Relaxed structures from a DFT study of these cases:
- Cu on Nb's site in NbSi2 (P6222)
- Cu on Si's site in NbSi2 (P6222)

They can include metastable forms and reference structures, such as a clean host or a free molecule. Learned potentials proposed many of the starting structures, and made any amorphous part.

A periodic cell (CuNb80Si162), relaxed in r2SCAN:
243
Lattice="14.3803 0 0 -7.1902 12.4537 0 0 0 19.755" pbc="T T T"
Si 10.667 0.624 1.097
Si 1.158 0.666 1.078
Si 5.932 0.661 1.099
Cu -1.101 2.132 1.097
Nb 3.599 2.081 1.102
Nb 8.383 2.07 1.103
Si 1.319 3.529 1.097
Si 6.052 3.49 1.099
Si 10.834 3.481 1.079
Si -1.241 4.822 1.117
Si 3.552 4.818 1.097
Si 8.342 4.803 1.094
Nb -3.582 6.203 1.097
Nb 1.205 6.228 1.093
Nb 5.999 6.231 1.097
Si -1.14 7.633 1.1
Si 3.652 7.647 1.096
Si 8.449 7.645 1.097
Si -3.656 8.959 1.097
Si 1.142 8.958 1.096
Si 5.934 8.974 1.101
Nb -6.006 10.401 1.098
Nb -1.205 10.374 1.097
Nb 3.588 10.376 1.092
Si -3.546 11.801 1.095
Si 1.245 11.789 1.097
Si 6.035 11.793 1.116
Nb 2.375 0.024 3.283
Nb 11.983 0.008 3.299
Si 4.794 1.321 3.294
Si 9.592 1.319 3.296
Si -0.043 1.378 3.306
Si 2.393 2.832 3.297
Si 7.19 2.829 3.294
Si 12.03 2.763 3.297
Nb 0.001 4.144 3.298
Nb 9.61 4.126 3.282
Nb 4.799 4.155 3.294
Si -2.387 5.467 3.3
Si 2.397 5.471 3.291
Si 7.2 5.461 3.291
Si 0.001 6.979 3.292
Si 4.797 6.986 3.292
Si 9.589 6.98 3.293
Nb -2.399 8.304 3.291
Nb 2.397 8.302 3.291
Nb 7.192 8.3 3.291
Si -4.796 9.624 3.293
Si -0.003 9.619 3.292
Si 4.793 9.626 3.292
Si -2.406 11.143 3.291
Si 2.396 11.134 3.29
Si 7.18 11.137 3.3
Nb -0.006 12.449 3.294
Si 3.645 0.661 5.486
Si 8.442 0.655 5.489
Si 13.237 0.66 5.499
Nb 1.201 2.076 5.499
Nb 5.992 2.076 5.49
Nb 10.782 2.076 5.499
Si -1.256 3.49 5.495
Si 3.542 3.496 5.49
Si 8.339 3.49 5.486
Si 1.255 4.805 5.49
Si 6.054 4.811 5.489
Si 10.847 4.797 5.49
Nb -1.196 6.224 5.491
Nb 3.596 6.228 5.486
Nb 8.395 6.222 5.485
Si -3.651 7.645 5.485
Si 1.143 7.644 5.489
Si 5.937 7.645 5.485
Si -1.143 8.959 5.485
Si 3.651 8.96 5.489
Si 8.445 8.959 5.486
Nb -3.602 10.382 5.486
Nb 1.197 10.376 5.486
Nb 5.99 10.38 5.492
Si -6.053 11.806 5.491
Si -1.26 11.794 5.489
Si 3.538 11.799 5.489
Si 1.14 0.658 7.688
Si 5.933 0.658 7.683
Si 10.726 0.658 7.686
Nb -1.198 2.076 7.693
Nb 3.596 2.076 7.684
Nb 8.388 2.075 7.684
Si 1.258 3.493 7.686
Si 6.051 3.493 7.683
Si 10.844 3.493 7.688
Si -1.253 4.807 7.685
Si 3.538 4.81 7.682
Si 8.333 4.808 7.682
Nb -3.593 6.228 7.678
Nb 1.198 6.227 7.682
Nb 5.992 6.228 7.682
Si -1.142 7.645 7.683
Si 3.652 7.643 7.683
Si 8.446 7.642 7.682
Si -3.652 8.963 7.682
Si 1.141 8.962 7.683
Si 5.935 8.959 7.683
Nb -1.199 10.377 7.682
Nb 3.596 10.378 7.682
Nb 8.386 10.376 7.678
Si -3.539 11.797 7.682
Si 1.256 11.794 7.682
Si 6.047 11.797 7.686
Nb 2.397 0 9.878
Nb 7.19 -0.001 9.877
Nb 11.983 -0.001 9.878
Si 0.002 1.316 9.88
Si 4.794 1.317 9.878
Si 9.586 1.317 9.877
Si 2.398 2.834 9.877
Si 7.19 2.834 9.878
Si 11.982 2.835 9.88
Nb 0.001 4.152 9.878
Nb 4.794 4.152 9.877
Nb 9.586 4.152 9.878
Si -2.397 5.47 9.877
Si 2.398 5.469 9.877
Si 7.191 5.469 9.877
Si 0 6.986 9.877
Si 4.793 6.985 9.877
Si 9.588 6.984 9.876
Nb -2.397 8.303 9.877
Nb 2.397 8.302 9.877
Nb 7.191 8.302 9.878
Si -4.794 9.62 9.876
Si 0 9.619 9.877
Si 4.794 9.619 9.877
Si -2.398 11.136 9.877
Si 2.396 11.136 9.877
Si 7.191 11.135 9.877
Si 3.653 0.658 12.073
Si 8.445 0.658 12.073
Si 13.24 0.657 12.07
Nb 1.199 2.076 12.072
Nb 5.992 2.076 12.073
Nb 10.784 2.075 12.072
Si -1.256 3.495 12.07
Si 3.539 3.493 12.073
Si 8.331 3.493 12.073
Si 1.256 4.811 12.073
Si 6.05 4.81 12.073
Si 10.841 4.811 12.073
Nb -1.198 6.228 12.072
Nb 3.596 6.227 12.073
Nb 8.388 6.228 12.072
Si -3.652 7.643 12.074
Si 1.141 7.644 12.072
Si 5.935 7.645 12.073
Si -1.142 8.96 12.073
Si 3.652 8.961 12.072
Si 8.446 8.962 12.074
Nb -3.595 10.377 12.073
Nb 1.198 10.378 12.073
Nb 5.992 10.377 12.072
Si -6.048 11.794 12.073
Si -1.256 11.795 12.073
Si 3.537 11.794 12.073
Si 1.14 0.662 14.265
Si 5.935 0.659 14.267
Si 10.727 0.657 14.264
Nb -1.198 2.076 14.257
Nb 3.595 2.075 14.268
Nb 8.389 2.076 14.268
Si 1.257 3.494 14.264
Si 6.049 3.492 14.267
Si 10.843 3.489 14.264
Si -1.257 4.809 14.262
Si 3.538 4.81 14.268
Si 8.33 4.811 14.267
Nb 1.199 6.227 14.266
Nb 5.993 6.227 14.268
Nb 10.782 6.226 14.272
Si -1.14 7.641 14.268
Si 3.654 7.645 14.267
Si 8.444 7.645 14.268
Si -3.651 8.961 14.268
Si 1.139 8.96 14.267
Si 5.933 8.964 14.268
Nb -5.989 10.38 14.272
Nb -1.199 10.378 14.268
Nb 3.594 10.378 14.266
Si -3.537 11.794 14.267
Si 1.255 11.795 14.268
Si 6.05 11.796 14.262
Nb 2.395 0.004 16.459
Nb 7.188 0 16.464
Si -0.002 1.319 16.455
Si 4.795 1.319 16.461
Si 9.591 1.316 16.461
Si 2.393 2.835 16.46
Si 7.189 2.833 16.461
Si 11.983 2.831 16.451
Nb 9.588 4.148 16.458
Nb 0.001 4.154 16.451
Nb 4.795 4.151 16.464
Si -2.389 5.46 16.459
Si 2.402 5.47 16.46
Si 7.193 5.47 16.465
Si -0.002 6.978 16.464
Si 4.796 6.989 16.461
Si 9.584 6.985 16.464
Nb -2.396 8.295 16.464
Nb 2.397 8.303 16.46
Nb 7.189 8.31 16.465
Si -4.791 9.62 16.465
Si -0.003 9.617 16.461
Si 4.796 9.628 16.464
Si -2.399 11.135 16.465
Si 2.392 11.134 16.461
Si 7.181 11.146 16.46
Nb 4.792 12.451 16.451
Si -1.225 3.425 18.644
Si 10.838 4.801 18.65
Si -6.046 11.804 18.65
Si 3.648 0.662 18.658
Si 8.443 0.659 18.66
Si 13.201 0.734 18.653
Nb 1.192 2.08 18.652
Nb 5.992 2.076 18.659
Nb 10.792 2.071 18.651
Si 3.54 3.492 18.659
Si 8.336 3.489 18.658
Si 1.252 4.807 18.653
Si 6.052 4.812 18.658
Nb -1.189 6.196 18.667
Nb 3.601 6.23 18.656
Nb 8.387 6.23 18.659
Si -3.65 7.64 18.657
Si 1.144 7.642 18.656
Si 5.933 7.657 18.659
Si -1.14 8.95 18.659
Si 3.649 8.963 18.656
Si 8.443 8.966 18.657
Nb -3.595 10.376 18.659
Nb 1.192 10.375 18.656
Nb 5.981 10.411 18.668
Si -1.258 11.793 18.658
Si 3.542 11.799 18.654

A periodic cell (CuNb81Si161), relaxed in r2SCAN:
243
Lattice="14.3803 0 0 -7.1902 12.4537 0 0 0 19.755" pbc="T T T"
Nb 3.624 2.072 1.03
Si 1.17 0.683 1.107
Si 5.922 0.662 1.112
Si 10.728 0.66 1.096
Nb 8.39 2.075 1.097
Nb 13.178 2.07 1.097
Si 6.049 3.493 1.091
Si 10.844 3.491 1.099
Si -1.248 4.805 1.093
Si 3.528 4.792 1.115
Si 8.333 4.811 1.098
Nb 1.2 6.233 1.099
Nb 5.993 6.227 1.097
Nb 10.783 6.226 1.095
Si -1.14 7.643 1.098
Si 3.651 7.639 1.101
Si 8.447 7.642 1.098
Si -3.648 8.959 1.095
Si 1.142 8.962 1.097
Si 5.935 8.963 1.098
Nb -5.99 10.377 1.1
Nb -1.194 10.376 1.097
Nb 3.598 10.382 1.098
Si -3.532 11.798 1.089
Si 1.253 11.796 1.098
Si 6.056 11.801 1.099
Si 1.292 3.468 1.161
Nb 7.189 0.005 3.293
Nb 11.985 0.005 3.292
Si 9.587 1.318 3.292
Si 0.102 1.386 3.281
Si 4.691 1.386 3.304
Cu 2.397 2.781 3.292
Si 7.185 2.827 3.291
Si 11.989 2.827 3.294
Nb 9.587 4.15 3.292
Nb -0.036 4.17 3.294
Nb 4.829 4.17 3.291
Si 2.397 5.383 3.292
Si -2.399 5.465 3.29
Si 7.192 5.465 3.295
Si 0.006 6.979 3.296
Si 4.788 6.979 3.289
Si 9.587 6.98 3.292
Nb -2.396 8.304 3.294
Nb 2.397 8.298 3.292
Nb 7.19 8.304 3.291
Si -4.793 9.614 3.292
Si 0.001 9.621 3.294
Si 4.793 9.621 3.291
Si -2.395 11.148 3.291
Si 2.397 11.142 3.292
Si 7.188 11.148 3.294
Nb -4.793 12.394 3.292
Si 3.501 3.468 5.424
Si 3.623 0.683 5.478
Si 8.446 0.66 5.489
Si 13.251 0.662 5.473
Nb 5.996 2.07 5.488
Nb 10.784 2.075 5.488
Si -1.255 3.493 5.494
Si 8.329 3.491 5.486
Si 1.265 4.792 5.47
Si 6.041 4.805 5.492
Si 10.841 4.811 5.487
Nb -1.2 6.227 5.488
Nb 3.594 6.233 5.486
Nb 8.391 6.226 5.49
Si -3.653 7.642 5.487
Si 1.142 7.639 5.484
Si 5.933 7.643 5.487
Si -1.142 8.963 5.487
Si 3.652 8.962 5.488
Si 8.441 8.959 5.49
Nb -3.596 10.377 5.485
Nb 1.196 10.382 5.487
Nb 5.987 10.376 5.488
Si -6.055 11.798 5.496
Si -1.262 11.801 5.486
Si 3.54 11.796 5.487
Nb 1.17 2.072 5.555
Si 1.141 0.651 7.699
Si 5.931 0.657 7.682
Si 10.728 0.658 7.683
Nb -1.193 2.075 7.684
Nb 3.591 2.077 7.683
Nb 8.39 2.076 7.685
Si 1.261 3.504 7.695
Si 6.044 3.491 7.68
Si 10.843 3.494 7.683
Si -1.254 4.813 7.684
Si 3.542 4.793 7.659
Si 8.33 4.808 7.683
Nb 1.199 6.23 7.682
Nb 5.99 6.226 7.683
Nb 10.784 6.226 7.684
Si -1.141 7.645 7.683
Si 3.648 7.642 7.684
Si 8.444 7.642 7.684
Si -3.653 8.963 7.682
Si 1.141 8.961 7.68
Si 5.935 8.961 7.683
Nb -1.199 10.379 7.683
Nb 3.595 10.379 7.683
Nb 8.386 10.375 7.685
Si -3.538 11.801 7.677
Si 1.255 11.795 7.682
Si 6.044 11.797 7.68
Nb 7.189 0.001 9.877
Nb 11.982 -0.001 9.881
Si -0.002 1.318 9.881
Si 4.793 1.319 9.877
Si 9.587 1.317 9.877
Si 2.398 2.835 9.879
Si 7.188 2.834 9.875
Si 11.983 2.833 9.88
Nb -0.002 4.153 9.882
Nb 4.794 4.153 9.877
Nb 9.587 4.15 9.878
Si -2.397 5.469 9.878
Si 2.403 5.469 9.871
Si 7.19 5.469 9.878
Si 0 6.985 9.877
Si 4.792 6.984 9.877
Si 9.586 6.985 9.878
Nb -2.397 8.302 9.878
Nb 2.396 8.303 9.878
Nb 7.19 8.302 9.879
Si -4.794 9.62 9.878
Si 0 9.62 9.877
Si 4.793 9.62 9.878
Si -2.399 11.136 9.876
Si 2.396 11.137 9.878
Si 7.187 11.135 9.878
Nb -4.793 12.452 9.883
Si 3.653 0.659 12.073
Si 8.445 0.659 12.072
Si 13.238 0.658 12.074
Nb 1.198 2.076 12.073
Nb 5.992 2.076 12.072
Nb 10.785 2.076 12.073
Si -1.257 3.493 12.075
Si 3.538 3.495 12.073
Si 8.33 3.492 12.072
Si 1.258 4.812 12.071
Si 6.049 4.81 12.072
Si 10.843 4.81 12.073
Nb -1.198 6.227 12.073
Nb 3.595 6.228 12.073
Nb 8.388 6.227 12.073
Si -3.652 7.643 12.073
Si 1.141 7.644 12.072
Si 5.933 7.644 12.072
Si -1.141 8.961 12.072
Si 3.652 8.961 12.073
Si 8.446 8.96 12.073
Nb -3.595 10.377 12.073
Nb 1.198 10.379 12.072
Nb 5.991 10.378 12.074
Si -6.051 11.794 12.073
Si -1.256 11.794 12.071
Si 3.536 11.795 12.073
Si 1.14 0.659 14.267
Si 5.935 0.658 14.266
Si 10.729 0.659 14.268
Nb -1.198 2.076 14.268
Nb 3.595 2.076 14.267
Nb 8.389 2.076 14.267
Si 1.255 3.495 14.267
Si 6.05 3.493 14.265
Si 10.843 3.492 14.268
Si -1.256 4.81 14.268
Si 3.535 4.812 14.269
Si 8.331 4.81 14.267
Nb -3.595 6.227 14.267
Nb 1.198 6.228 14.267
Nb 5.992 6.227 14.267
Si -1.14 7.644 14.268
Si 3.653 7.644 14.268
Si 8.446 7.643 14.267
Si -3.653 8.96 14.267
Si 1.141 8.961 14.267
Si 5.934 8.961 14.268
Nb -5.992 10.377 14.267
Nb -1.198 10.378 14.266
Nb 3.596 10.379 14.268
Si -3.536 11.794 14.267
Si 1.257 11.795 14.267
Si 6.05 11.794 14.269
Nb 7.192 -0.001 16.459
Nb 11.985 0.001 16.463
Si 0 1.319 16.463
Si 4.795 1.318 16.458
Si 9.587 1.317 16.463
Si 2.396 2.835 16.461
Si 7.191 2.833 16.46
Si 11.986 2.834 16.465
Nb 0 4.153 16.463
Nb 4.796 4.153 16.458
Nb 9.587 4.15 16.462
Si -2.397 5.469 16.462
Si 2.391 5.469 16.469
Si 7.19 5.469 16.462
Si 0.001 6.984 16.463
Si 4.793 6.985 16.463
Si 9.587 6.985 16.462
Nb -2.396 8.302 16.461
Nb 2.398 8.303 16.462
Nb 7.191 8.302 16.462
Si -4.793 9.62 16.462
Si 0 9.62 16.462
Si 4.794 9.62 16.463
Si -2.393 11.135 16.462
Si 2.398 11.137 16.462
Si 7.192 11.136 16.464
Nb -4.794 12.452 16.457
Si 3.652 0.651 18.641
Si 3.533 3.504 18.645
Si 8.445 0.658 18.657
Si 13.243 0.657 18.658
Nb 1.202 2.077 18.657
Nb 5.987 2.075 18.656
Nb 10.784 2.076 18.655
Si -1.251 3.491 18.66
Si 8.331 3.494 18.657
Si 1.251 4.793 18.681
Si 6.047 4.813 18.656
Si 10.844 4.808 18.657
Nb -1.196 6.226 18.657
Nb 3.594 6.23 18.658
Nb 8.39 6.226 18.656
Si -3.651 7.642 18.656
Si 1.145 7.642 18.656
Si 5.935 7.645 18.657
Si -1.141 8.961 18.657
Si 3.653 8.961 18.66
Si 8.446 8.963 18.657
Nb -3.592 10.375 18.655
Nb 1.198 10.379 18.657
Nb 5.992 10.379 18.657
Si -6.048 11.801 18.663
Si -1.25 11.797 18.66
Si 3.538 11.795 18.658
